Relaxed structures from a DFT study of the aqueous cleavage of the Si-Si bond of Si(OH)F2-SiH3 (a cluster model of silicon) by HF; 3 further explicit waters

They can include metastable forms and fragments. Learned potentials proposed many of the starting structures.

The reactants' complex (3 F, 11 H, 4 O and 2 Si atoms, singlet), relaxed in B3LYP-D4 in a continuum of water:
20
pbc="F F F"
O 1.679 -0.004 -0.159
Si 1.185 0.247 -1.678
F 2.253 -0.404 -2.704
F 1.357 1.832 -1.929
Si -0.973 -0.473 -2.207
F -1.729 -1.14 1.621
O 0.791 -2.041 1.169
O 0.939 1.975 1.681
O -1.625 1.255 1.469
H 1.366 -0.829 0.348
H -1.946 0.363 -1.464
H -1.188 -0.333 -3.668
H -1.105 -1.894 -1.803
H -0.149 -1.807 1.34
H 0.761 -2.849 0.632
H -1.907 1.549 0.588
H 1.304 1.806 2.563
H 1.35 1.302 1.096
H -1.688 -0.109 1.541
H -0.674 1.555 1.565

The products' complex (3 F, 11 H, 4 O and 2 Si atoms, singlet), relaxed in B3LYP-D4 in a continuum of water:
20
pbc="F F F"
O 1.688 -0.192 -0.275
Si 1.042 -1.743 -0.083
F 2.046 -2.902 0.492
F 1.498 -2.138 -1.677
Si -1.894 0.843 -1.664
F 0.64 -1.327 1.524
O -0.552 -2.111 -0.365
O 0.998 1.924 0.906
O -0.638 0.85 2.467
H 2.042 -0.014 -1.16
H -0.491 0.755 -2.129
H -2.655 -0.338 -2.138
H -1.937 0.908 -0.184
H -2.514 2.073 -2.221
H -0.732 -2.415 -1.266
H -1.547 0.937 2.136
H 1.748 2.302 1.401
H -0.356 -0.059 2.222
H 0.283 1.58 1.599
H 1.331 1.067 0.413

An intermediate (3 F, 11 H, 4 O and 2 Si atoms, singlet), relaxed in B3LYP-D4 in a continuum of water:
20
pbc="F F F"
O -0.596 -0.6 1.254
Si -1.218 0.502 0.128
F -2.758 -0.249 0.179
F 0.364 1.236 0.043
Si -2.079 2.629 0.618
F -1.02 -0.013 -1.438
O 1.491 -1.924 0.44
O 2.863 0.184 0.006
O 0.475 -2.404 -1.869
H -1.263 -1.213 1.603
H -1.435 3.165 1.85
H -1.759 3.575 -0.488
H -3.551 2.658 0.827
H 1.097 -2.37 -2.614
H 0.687 -1.461 0.858
H 2.162 -1.156 0.295
H 3.405 0.5 0.746
H 2.051 0.738 0.017
H 1.164 -2.192 -0.496
H -0.079 -1.604 -1.956

An intermediate (3 F, 11 H, 4 O and 2 Si atoms, singlet), relaxed in B3LYP-D4 in a continuum of water:
20
pbc="F F F"
O 1.225 -0.843 0.574
Si 0.393 -2.021 1.235
F 0.232 -1.897 2.811
F -1.095 -2.15 0.673
Si 0.421 2.079 1.512
F 1.091 -3.417 0.949
O 1.397 -0.63 -2.233
O -0.396 1.051 -1.544
O -2.514 -0.355 -1.262
H 0.928 0.16 0.731
H -0.494 3.236 1.172
H 1.683 2.83 1.873
H -0.099 1.729 2.889
H -0.092 1.284 -0.602
H 1.641 -0.859 -1.313
H 2.197 -0.249 -2.63
H -1.267 0.507 -1.437
H 0.325 0.408 -1.91
H -3.264 0.154 -0.913
H -2.312 -1.014 -0.575
